Relaxed crystal structures

In7GaV8O28 (C2), relaxed in r2SCAN+U:
{"group": "C2", "cell": {"a": 12.977, "b": 9.03, "c": 11.064, "beta": 116.91}, "sites": [["In", "2a", 0, 0, 0], ["In", "2a", 0, 0.3791, 0], ["In", "2b", 0, 0.8753, 0.5], ["In", "4c", 0.2457, 0.3796, 0.7445], ["In", "4c", 0.2483, 0.0049, 0.7488], ["Ga", "2b", 0, 0.4998, 0.5], ["V", "4c", 0.0179, 0.6894, 0.2232], ["V", "4c", 0.0224, 0.1935, 0.7194], ["V", "4c", 0.2156, 0.192, 0.0186], ["V", "4c", 0.2208, 0.6859, 0.5247], ["O", "4c", 0.0269, 0.6826, 0.3922], ["O", "4c", 0.0334, 0.1905, 0.894], ["O", "4c", 0.0477, 0.3619, 0.6515], ["O", "4c", 0.0604, 0.0218, 0.666], ["O", "4c", 0.061, 0.5271, 0.1696], ["O", "4c", 0.0623, 0.8532, 0.1722], ["O", "4c", 0.1248, 0.6912, 0.8759], ["O", "4c", 0.1301, 0.1791, 0.3697], ["O", "4c", 0.1694, 0.5203, 0.5757], ["O", "4c", 0.1842, 0.3652, 0.0823], ["O", "4c", 0.1845, 0.0201, 0.0859], ["O", "4c", 0.1855, 0.8557, 0.5822], ["O", "4c", 0.212, 0.1963, 0.8455], ["O", "4c", 0.2214, 0.689, 0.3608]]}

In7V8MoO28 (P1), relaxed in r2SCAN+U:
{"group": "P1", "cell": {"a": 7.973, "b": 7.957, "c": 11.04, "alpha": 110.94, "beta": 83.65, "gamma": 69.45}, "sites": [["Mo", "1a", 0.5692, 0.1891, 0.2538], ["In", "1a", 0.9407, 0.8126, 0.2513], ["In", "1a", 0.8135, 0.6862, 0.4992], ["In", "1a", 0.1871, 0.315, 0.4997], ["In", "1a", 0.0611, 0.1866, 0.7497], ["In", "1a", 0.4371, 0.8086, 0.7482], ["In", "1a", 0.3119, 0.6887, 0.0009], ["In", "1a", 0.6874, 0.3116, 0.0022], ["V", "1a", 0.7617, 0.2946, 0.535], ["V", "1a", 0.9865, 0.2068, 0.2193], ["V", "1a", 0.0144, 0.7923, 0.7793], ["V", "1a", 0.2384, 0.7085, 0.4662], ["V", "1a", 0.287, 0.3042, 0.0211], ["V", "1a", 0.4625, 0.1918, 0.7312], ["V", "1a", 0.537, 0.814, 0.2711], ["V", "1a", 0.7141, 0.6957, 0.9808], ["O", "1a", 0.623, 0.2544, 0.6337], ["O", "1a", 0.7687, 0.1371, 0.3704], ["O", "1a", 0.9758, 0.3632, 0.3873], ["O", "1a", 0.973, 0.2268, 0.5793], ["O", "1a", 0.7755, 0.2684, 0.1722], ["O", "1a", 0.1008, 0.9501, 0.173], ["O", "1a", 0.6477, 0.5503, 0.5788], ["O", "1a", 0.8745, 0.7477, 0.8741], ["O", "1a", 0.026, 0.634, 0.6106], ["O", "1a", 0.2226, 0.8585, 0.6366], ["O", "1a", 0.2213, 0.727, 0.8295], ["O", "1a", 0.0272, 0.7735, 0.4208], ["O", "1a", 0.3578, 0.4528, 0.4137], ["O", "1a", 0.8993, 0.05, 0.83], ["O", "1a", 0.1227, 0.2505, 0.1214], ["O", "1a", 0.2832, 0.1314, 0.85], ["O", "1a", 0.4653, 0.3611, 0.9016], ["O", "1a", 0.4844, 0.2321, 0.0918], ["O", "1a", 0.2599, 0.2699, 0.6647], ["O", "1a", 0.6062, 0.9229, 0.6652], ["O", "1a", 0.1466, 0.5741, 0.0847], ["O", "1a", 0.3723, 0.7643, 0.3753], ["O", "1a", 0.5363, 0.6401, 0.1027], ["O", "1a", 0.721, 0.8748, 0.1485], ["O", "1a", 0.7422, 0.7272, 0.3325], ["O", "1a", 0.5104, 0.7682, 0.9147], ["O", "1a", 0.8533, 0.4256, 0.9166], ["O", "1a", 0.3977, 0.0841, 0.3327]]}

In7SnV8O28 (C2), relaxed in r2SCAN+U:
{"group": "C2", "cell": {"a": 13.125, "b": 9.067, "c": 11.106, "beta": 116.79}, "sites": [["In", "2a", 0, 0, 0], ["In", "2a", 0, 0.3698, 0], ["In", "2b", 0, 0.8747, 0.5], ["In", "4c", 0.2475, 0.9963, 0.7489], ["In", "4c", 0.2481, 0.3729, 0.7505], ["Sn", "2b", 0, 0.4975, 0.5], ["V", "4c", 0.0159, 0.1841, 0.721], ["V", "4c", 0.0365, 0.6842, 0.2277], ["V", "4c", 0.2158, 0.6839, 0.5198], ["V", "4c", 0.235, 0.1859, 0.0297], ["O", "4c", 0.0245, 0.1854, 0.8904], ["O", "4c", 0.0302, 0.6764, 0.3972], ["O", "4c", 0.0568, 0.3519, 0.6613], ["O", "4c", 0.063, 0.0197, 0.6706], ["O", "4c", 0.0693, 0.5123, 0.1644], ["O", "4c", 0.0688, 0.8582, 0.1653], ["O", "4c", 0.1241, 0.6848, 0.8804], ["O", "4c", 0.1287, 0.1799, 0.3766], ["O", "4c", 0.1764, 0.5117, 0.5807], ["O", "4c", 0.1817, 0.8562, 0.5798], ["O", "4c", 0.1921, 0.0238, 0.0812], ["O", "4c", 0.1923, 0.3473, 0.0812], ["O", "4c", 0.2161, 0.1881, 0.8588], ["O", "4c", 0.2163, 0.6854, 0.3496]]}

BiIn7V8O28 (C2), relaxed in r2SCAN:
{"group": "C2", "cell": {"a": 13.082, "b": 9.081, "c": 11.129, "beta": 115.48}, "sites": [["Bi", "2a", 0, 0, 0], ["In", "2a", 0, 0.3907, 0], ["In", "2b", 0, 0.5075, 0.5], ["In", "2b", 0, 0.8816, 0.5], ["In", "4c", 0.2449, 0.3824, 0.7418], ["In", "4c", 0.2498, 0.5057, 0.2535], ["V", "4c", 0.0157, 0.6972, 0.2244], ["V", "4c", 0.0358, 0.1935, 0.7301], ["V", "4c", 0.2213, 0.2015, 0.0226], ["V", "4c", 0.2405, 0.6919, 0.5366], ["O", "4c", 0.018, 0.6935, 0.3859], ["O", "4c", 0.0409, 0.1983, 0.9024], ["O", "4c", 0.062, 0.5361, 0.1713], ["O", "4c", 0.0634, 0.3645, 0.6636], ["O", "4c", 0.0669, 0.0228, 0.6657], ["O", "4c", 0.0758, 0.8604, 0.1978], ["O", "4c", 0.1203, 0.1906, 0.3621], ["O", "4c", 0.1227, 0.7118, 0.8834], ["O", "4c", 0.1833, 0.3703, 0.0841], ["O", "4c", 0.1864, 0.5294, 0.5754], ["O", "4c", 0.189, 0.8541, 0.5802], ["O", "4c", 0.1971, 0.0351, 0.0976], ["O", "4c", 0.2162, 0.196, 0.8493], ["O", "4c", 0.2329, 0.6889, 0.3733]]}

In7GeV8O28 (P1), relaxed in r2SCAN+U:
{"group": "P1", "cell": {"a": 7.953, "b": 7.941, "c": 10.967, "alpha": 110.62, "beta": 83.49, "gamma": 68.71}, "sites": [["Ge", "1a", 0.5638, 0.1944, 0.2456], ["In", "1a", 0.9423, 0.8218, 0.2511], ["In", "1a", 0.8214, 0.6887, 0.4979], ["In", "1a", 0.1871, 0.3115, 0.498], ["In", "1a", 0.0624, 0.186, 0.7487], ["In", "1a", 0.441, 0.8124, 0.7499], ["In", "1a", 0.3134, 0.6901, 0.0036], ["In", "1a", 0.688, 0.3116, 0.0059], ["V", "1a", 0.7612, 0.2989, 0.532], ["V", "1a", 0.9713, 0.2105, 0.2251], ["V", "1a", 0.0228, 0.7888, 0.7769], ["V", "1a", 0.2532, 0.7066, 0.4596], ["V", "1a", 0.2746, 0.3067, 0.0273], ["V", "1a", 0.4658, 0.1947, 0.7332], ["V", "1a", 0.5404, 0.8289, 0.2695], ["V", "1a", 0.7165, 0.6994, 0.9822], ["O", "1a", 0.6219, 0.2573, 0.6309], ["O", "1a", 0.7602, 0.1525, 0.3639], ["O", "1a", 0.9769, 0.3712, 0.3935], ["O", "1a", 0.9747, 0.2204, 0.576], ["O", "1a", 0.7465, 0.2626, 0.1788], ["O", "1a", 0.1073, 0.9477, 0.1779], ["O", "1a", 0.6491, 0.5564, 0.5809], ["O", "1a", 0.881, 0.743, 0.87], ["O", "1a", 0.0425, 0.6305, 0.6058], ["O", "1a", 0.2306, 0.8539, 0.6325], ["O", "1a", 0.229, 0.723, 0.8279], ["O", "1a", 0.04, 0.7679, 0.416], ["O", "1a", 0.3917, 0.4464, 0.3942], ["O", "1a", 0.9041, 0.0487, 0.8309], ["O", "1a", 0.0854, 0.2771, 0.1226], ["O", "1a", 0.284, 0.1328, 0.85], ["O", "1a", 0.47, 0.3581, 0.9062], ["O", "1a", 0.4749, 0.2313, 0.1056], ["O", "1a", 0.2639, 0.2656, 0.6616], ["O", "1a", 0.6149, 0.9254, 0.6674], ["O", "1a", 0.1403, 0.5775, 0.0793], ["O", "1a", 0.3699, 0.7889, 0.378], ["O", "1a", 0.5405, 0.6445, 0.1063], ["O", "1a", 0.7108, 0.902, 0.1521], ["O", "1a", 0.7422, 0.7426, 0.3346], ["O", "1a", 0.5116, 0.7716, 0.9176], ["O", "1a", 0.8518, 0.4262, 0.9162], ["O", "1a", 0.4109, 0.1059, 0.3268]]}

In7V8SbO28 (C2), relaxed in r2SCAN+U:
{"group": "C2", "cell": {"a": 13.137, "b": 8.987, "c": 11.173, "beta": 114.95}, "sites": [["In", "2a", 0, 0, 0], ["In", "2a", 0, 0.379, 0], ["In", "2b", 0, 0.8945, 0.5], ["In", "4c", 0.2471, 0.8821, 0.2427], ["In", "4c", 0.2487, 0.0024, 0.753], ["V", "4c", 0.0108, 0.1979, 0.7247], ["V", "4c", 0.0405, 0.6886, 0.2336], ["V", "4c", 0.2159, 0.7005, 0.5201], ["V", "4c", 0.2451, 0.1873, 0.0387], ["Sb", "2b", 0, 0.5093, 0.5], ["O", "4c", 0.0136, 0.1891, 0.8845], ["O", "4c", 0.0363, 0.6876, 0.4052], ["O", "4c", 0.0614, 0.0375, 0.6758], ["O", "4c", 0.0668, 0.8647, 0.166], ["O", "4c", 0.0706, 0.5163, 0.165], ["O", "4c", 0.0753, 0.3583, 0.7104], ["O", "4c", 0.1202, 0.685, 0.8604], ["O", "4c", 0.1227, 0.2137, 0.3823], ["O", "4c", 0.1784, 0.8778, 0.5777], ["O", "4c", 0.1858, 0.539, 0.6042], ["O", "4c", 0.187, 0.0255, 0.0712], ["O", "4c", 0.191, 0.3483, 0.0793], ["O", "4c", 0.2169, 0.694, 0.3477], ["O", "4c", 0.2377, 0.1859, 0.8784]]}

In7V8WO28 (C2), relaxed in r2SCAN+U:
{"group": "C2", "cell": {"a": 12.995, "b": 9.104, "c": 11.074, "beta": 116.54}, "sites": [["In", "2a", 0, 0, 0], ["In", "2a", 0, 0.377, 0], ["In", "2b", 0, 0.876, 0.5], ["In", "4c", 0.2494, 0.3757, 0.7488], ["In", "4c", 0.2488, 0.5006, 0.2516], ["V", "4c", 0.0196, 0.6887, 0.223], ["V", "4c", 0.0319, 0.1878, 0.7263], ["V", "4c", 0.2198, 0.1895, 0.0225], ["V", "4c", 0.2316, 0.6861, 0.5305], ["W", "2b", 0, 0.5062, 0.5], ["O", "4c", 0.016, 0.6851, 0.3864], ["O", "4c", 0.0352, 0.1889, 0.8983], ["O", "4c", 0.0594, 0.357, 0.6564], ["O", "4c", 0.0634, 0.5218, 0.1685], ["O", "4c", 0.0642, 0.8539, 0.1687], ["O", "4c", 0.0672, 0.0159, 0.6663], ["O", "4c", 0.1255, 0.1803, 0.3733], ["O", "4c", 0.1271, 0.6882, 0.8839], ["O", "4c", 0.1815, 0.5232, 0.579], ["O", "4c", 0.1875, 0.0203, 0.0842], ["O", "4c", 0.1881, 0.3569, 0.0843], ["O", "4c", 0.1892, 0.8522, 0.5785], ["O", "4c", 0.214, 0.1901, 0.8492], ["O", "4c", 0.2165, 0.6878, 0.3602]]}

In7V8WO28 (C2), relaxed in r2SCAN:
{"group": "C2", "cell": {"a": 13.005, "b": 9.073, "c": 11.064, "beta": 116.83}, "sites": [["In", "2a", 0, 0, 0], ["In", "2a", 0, 0.3745, 0], ["In", "2b", 0, 0.8762, 0.5], ["In", "4c", 0.2479, 0.8736, 0.2501], ["In", "4c", 0.25, 0.4999, 0.2522], ["V", "4c", 0.0227, 0.6854, 0.2244], ["V", "4c", 0.0242, 0.187, 0.7229], ["V", "4c", 0.2226, 0.1887, 0.0228], ["V", "4c", 0.2241, 0.6842, 0.5272], ["W", "2b", 0, 0.4993, 0.5], ["O", "4c", 0.0216, 0.6749, 0.3942], ["O", "4c", 0.0344, 0.1883, 0.8965], ["O", "4c", 0.05, 0.3571, 0.6474], ["O", "4c", 0.0618, 0.854, 0.1682], ["O", "4c", 0.0631, 0.5179, 0.1684], ["O", "4c", 0.065, 0.0172, 0.6684], ["O", "4c", 0.1266, 0.6853, 0.8801], ["O", "4c", 0.1278, 0.1763, 0.372], ["O", "4c", 0.1749, 0.5159, 0.5796], ["O", "4c", 0.1853, 0.8558, 0.5765], ["O", "4c", 0.1872, 0.0213, 0.0848], ["O", "4c", 0.1886, 0.3551, 0.0846], ["O", "4c", 0.2131, 0.1929, 0.849], ["O", "4c", 0.214, 0.6871, 0.3557]]}

CoIn7V8O28 (P1), relaxed in r2SCAN+U:
{"group": "P1", "cell": {"a": 7.956, "b": 7.974, "c": 11.033, "alpha": 111.41, "beta": 84.3, "gamma": 68.93}, "sites": [["Co", "1a", 0.5796, 0.1958, 0.2415], ["In", "1a", 0.9406, 0.8204, 0.2506], ["In", "1a", 0.8134, 0.6878, 0.4977], ["In", "1a", 0.1832, 0.3195, 0.5017], ["In", "1a", 0.0596, 0.1863, 0.7464], ["In", "1a", 0.4386, 0.809, 0.7461], ["In", "1a", 0.3104, 0.6893, -0.002], ["In", "1a", 0.6896, 0.313, 0.0013], ["V", "1a", 0.7577, 0.2948, 0.5309], ["V", "1a", 0.9898, 0.2091, 0.2171], ["V", "1a", 0.0095, 0.7946, 0.7814], ["V", "1a", 0.2574, 0.6874, 0.4559], ["V", "1a", 0.2909, 0.3046, 0.0197], ["V", "1a", 0.4616, 0.1927, 0.7296], ["V", "1a", 0.5366, 0.8228, 0.2691], ["V", "1a", 0.7113, 0.7005, 0.983], ["O", "1a", 0.6198, 0.2524, 0.6268], ["O", "1a", 0.775, 0.1432, 0.3639], ["O", "1a", 0.98, 0.3692, 0.3851], ["O", "1a", 0.97, 0.2265, 0.5761], ["O", "1a", 0.7809, 0.276, 0.1712], ["O", "1a", 0.1011, 0.9502, 0.1683], ["O", "1a", 0.6466, 0.5514, 0.5751], ["O", "1a", 0.871, 0.76, 0.8827], ["O", "1a", 0.0169, 0.6374, 0.6152], ["O", "1a", 0.2324, 0.8505, 0.6233], ["O", "1a", 0.2223, 0.7268, 0.8245], ["O", "1a", 0.0454, 0.7584, 0.4131], ["O", "1a", 0.3602, 0.4349, 0.417], ["O", "1a", 0.9025, 0.0511, 0.8254], ["O", "1a", 0.1297, 0.2479, 0.1197], ["O", "1a", 0.2834, 0.1312, 0.8473], ["O", "1a", 0.4657, 0.3647, 0.8998], ["O", "1a", 0.4924, 0.2332, 0.0879], ["O", "1a", 0.2555, 0.2717, 0.6646], ["O", "1a", 0.6085, 0.9231, 0.6652], ["O", "1a", 0.146, 0.5764, 0.0839], ["O", "1a", 0.4041, 0.7198, 0.3591], ["O", "1a", 0.5367, 0.645, 0.1042], ["O", "1a", 0.7073, 0.879, 0.1566], ["O", "1a", 0.7384, 0.7449, 0.337], ["O", "1a", 0.5084, 0.769, 0.9138], ["O", "1a", 0.8522, 0.4282, 0.9156], ["O", "1a", 0.375, 0.061, 0.3363]]}

FeIn7V8O28 (P1), relaxed in r2SCAN+U:
{"group": "P1", "cell": {"a": 7.942, "b": 7.951, "c": 11.011, "alpha": 111.05, "beta": 83.89, "gamma": 69.49}, "sites": [["Fe", "1a", 0.5689, 0.1936, 0.2509], ["In", "1a", 0.9417, 0.8172, 0.2501], ["In", "1a", 0.813, 0.6868, 0.4991], ["In", "1a", 0.1844, 0.3205, 0.5017], ["In", "1a", 0.0603, 0.1883, 0.7496], ["In", "1a", 0.4385, 0.8095, 0.7483], ["In", "1a", 0.3107, 0.6878, -0.0008], ["In", "1a", 0.6888, 0.3096, 0.0028], ["V", "1a", 0.7635, 0.2953, 0.5305], ["V", "1a", 0.9798, 0.2051, 0.2219], ["V", "1a", 0.012, 0.7952, 0.7817], ["V", "1a", 0.2454, 0.7029, 0.4627], ["V", "1a", 0.2834, 0.302, 0.0262], ["V", "1a", 0.4644, 0.1934, 0.73], ["V", "1a", 0.5382, 0.8229, 0.2694], ["V", "1a", 0.7153, 0.6957, 0.981], ["O", "1a", 0.6247, 0.2481, 0.6243], ["O", "1a", 0.7847, 0.1426, 0.3623], ["O", "1a", 0.9805, 0.371, 0.3886], ["O", "1a", 0.9728, 0.2284, 0.5791], ["O", "1a", 0.7684, 0.2652, 0.169], ["O", "1a", 0.1038, 0.9399, 0.1672], ["O", "1a", 0.6462, 0.5519, 0.5776], ["O", "1a", 0.8736, 0.7546, 0.8815], ["O", "1a", 0.0185, 0.6386, 0.616], ["O", "1a", 0.2264, 0.8578, 0.6309], ["O", "1a", 0.2244, 0.7263, 0.8265], ["O", "1a", 0.0339, 0.7695, 0.419], ["O", "1a", 0.3513, 0.453, 0.4197], ["O", "1a", 0.9, 0.0522, 0.8281], ["O", "1a", 0.1252, 0.2481, 0.1181], ["O", "1a", 0.2848, 0.1348, 0.8515], ["O", "1a", 0.466, 0.3642, 0.9018], ["O", "1a", 0.4798, 0.2273, 0.0868], ["O", "1a", 0.2591, 0.2714, 0.665], ["O", "1a", 0.6065, 0.9241, 0.6652], ["O", "1a", 0.1465, 0.5662, 0.0841], ["O", "1a", 0.3842, 0.7503, 0.3681], ["O", "1a", 0.5356, 0.6444, 0.1081], ["O", "1a", 0.7148, 0.8671, 0.1521], ["O", "1a", 0.7377, 0.738, 0.3352], ["O", "1a", 0.5118, 0.7663, 0.9143], ["O", "1a", 0.8521, 0.4265, 0.9167], ["O", "1a", 0.4028, 0.0768, 0.3384]]}

FeIn7V8O28 (C2), relaxed in r2SCAN+U:
{"group": "C2", "cell": {"a": 13.012, "b": 9.038, "c": 11.06, "beta": 116.77}, "sites": [["In", "2a", 0, 0, 0], ["In", "2a", 0, 0.3788, 0], ["In", "2b", 0, 0.8748, 0.5], ["In", "4c", 0.2471, 0.3792, 0.7454], ["In", "4c", 0.2486, 0.004, 0.7485], ["Fe", "2b", 0, 0.5012, 0.5], ["V", "4c", 0.0168, 0.6888, 0.2227], ["V", "4c", 0.0258, 0.1928, 0.721], ["V", "4c", 0.215, 0.1913, 0.0188], ["V", "4c", 0.225, 0.6869, 0.5265], ["O", "4c", 0.0272, 0.683, 0.392], ["O", "4c", 0.0341, 0.1905, 0.8948], ["O", "4c", 0.0522, 0.3633, 0.6536], ["O", "4c", 0.0611, 0.0204, 0.6661], ["O", "4c", 0.0609, 0.5274, 0.1699], ["O", "4c", 0.0616, 0.852, 0.172], ["O", "4c", 0.1251, 0.6903, 0.8754], ["O", "4c", 0.128, 0.1836, 0.37], ["O", "4c", 0.1752, 0.522, 0.5776], ["O", "4c", 0.1837, 0.3647, 0.0828], ["O", "4c", 0.1835, 0.0191, 0.0852], ["O", "4c", 0.1855, 0.8551, 0.5816], ["O", "4c", 0.2124, 0.1951, 0.8457], ["O", "4c", 0.2226, 0.689, 0.3617]]}
